Relaxed crystal structures

Y2FeNi6 (R-3m), relaxed in r2SCAN:
{"group": "R-3m", "cell": {"a": 4.966, "c": 35.742}, "sites": [["Y", "6c", 0, 0, 0.0497], ["Y", "6c", 0, 0, 0.1467], ["Ni", "3b", 0, 0, 0.5], ["Fe", "6c", 0, 0, 0.2774], ["Ni", "6c", 0, 0, 0.3883], ["Ni", "9e", 0.5, 0, 0], ["Ni", "18h", 0.4985, 0.5015, 0.1091]]}

FeNi2Sn2 (P3m1), relaxed in r2SCAN:
{"group": "P3m1", "cell": {"a": 4.255, "c": 5.086}, "sites": [["Fe", "1a", 0, 0, 0], ["Ni", "1a", 0, 0, 0.5037], ["Sn", "1b", "1/3", "2/3", 0.2754], ["Sn", "1c", "2/3", "1/3", 0.7284], ["Ni", "1c", "2/3", "1/3", 0.2252]]}

Ni3FeS4 (P-3m1), relaxed in r2SCAN:
{"group": "P-3m1", "cell": {"a": 3.462, "c": 10.998}, "sites": [["Fe", "1a", 0, 0, 0], ["Ni", "1b", 0, 0, 0.5], ["Ni", "2c", 0, 0, 0.2539], ["S", "2d", "1/3", "2/3", 0.1324], ["S", "2d", "1/3", "2/3", 0.6227]]}

Ni2FeS3 (R-3), relaxed in r2SCAN:
{"group": "R-3", "cell": {"a": 5.996, "c": 16.611}, "sites": [["Ni", "3a", 0, 0, 0], ["Fe", "6c", 0, 0, 0.3332], ["Ni", "3b", 0, 0, 0.5], ["Ni", "6c", 0, 0, 0.1671], ["S", "18f", 0.3284, -0.0011, 0.0856]]}

Ni8Fe3S12 (P-31m), relaxed in r2SCAN:
{"group": "P-31m", "cell": {"a": 5.95, "c": 11.037}, "sites": [["Fe", "1a", 0, 0, 0], ["Fe", "2c", "1/3", "2/3", 0], ["Ni", "2e", 0, 0, 0.2717], ["Ni", "4h", "1/3", "2/3", 0.2556], ["Ni", "2d", "1/3", "2/3", 0.5], ["S", "6k", 0.3301, 0, 0.1321], ["S", "6k", 0.6595, 0, 0.374]]}

Ni11Fe4S16 (P-3m1), relaxed in r2SCAN:
{"group": "P-3m1", "cell": {"a": 6.887, "c": 11.02}, "sites": [["Fe", "1a", 0, 0, 0], ["Fe", "3e", 0.5, 0, 0], ["Ni", "2c", 0, 0, 0.2712], ["Ni", "6i", 0.5033, 0.4967, 0.2552], ["Ni", "3f", 0.5, 0, 0.5], ["S", "6i", 0.1657, 0.8343, 0.1345], ["S", "2d", "1/3", "2/3", 0.8739], ["S", "6i", 0.8304, 0.1696, 0.3743], ["S", "2d", "1/3", "2/3", 0.3762]]}

Ni11Fe4S16 (P3m1), relaxed in r2SCAN:
{"group": "P3m1", "cell": {"a": 6.916, "c": 10.98}, "sites": [["Fe", "3d", 0.5068, 0.4932, 0], ["Fe", "1a", 0, 0, 0.238], ["Ni", "3d", 0.4967, 0.5033, 0.2581], ["Ni", "1a", 0, 0, 0.5052], ["Ni", "3d", 0.4997, 0.5003, 0.5045], ["Ni", "1a", 0, 0, 0.7621], ["Ni", "3d", 0.5029, 0.4971, 0.7494], ["S", "3d", 0.1706, 0.8294, 0.1314], ["S", "3d", 0.8314, 0.1686, 0.8702], ["S", "1b", "1/3", "2/3", 0.8703], ["S", "1c", "2/3", "1/3", 0.1398], ["S", "3d", 0.8342, 0.1658, 0.381], ["S", "3d", 0.1657, 0.8343, 0.6282], ["S", "1b", "1/3", "2/3", 0.3849], ["S", "1c", "2/3", "1/3", 0.6223]]}

Ni11Fe4S16 (I-42m), relaxed in r2SCAN:
{"group": "I-42m", "cell": {"a": 10.225, "c": 10.234}, "sites": [["Ni", "2b", 0, 0, 0.5], ["Ni", "4c", 0, 0.5, 0], ["Fe", "8i", 0.2501, 0.2501, -0.0061], ["Ni", "16j", 0.2435, 0.0037, 0.2453], ["S", "8i", 0.1272, 0.1272, 0.1171], ["S", "8i", 0.3746, 0.3746, 0.1242], ["S", "16j", 0.3769, 0.1215, 0.3689]]}
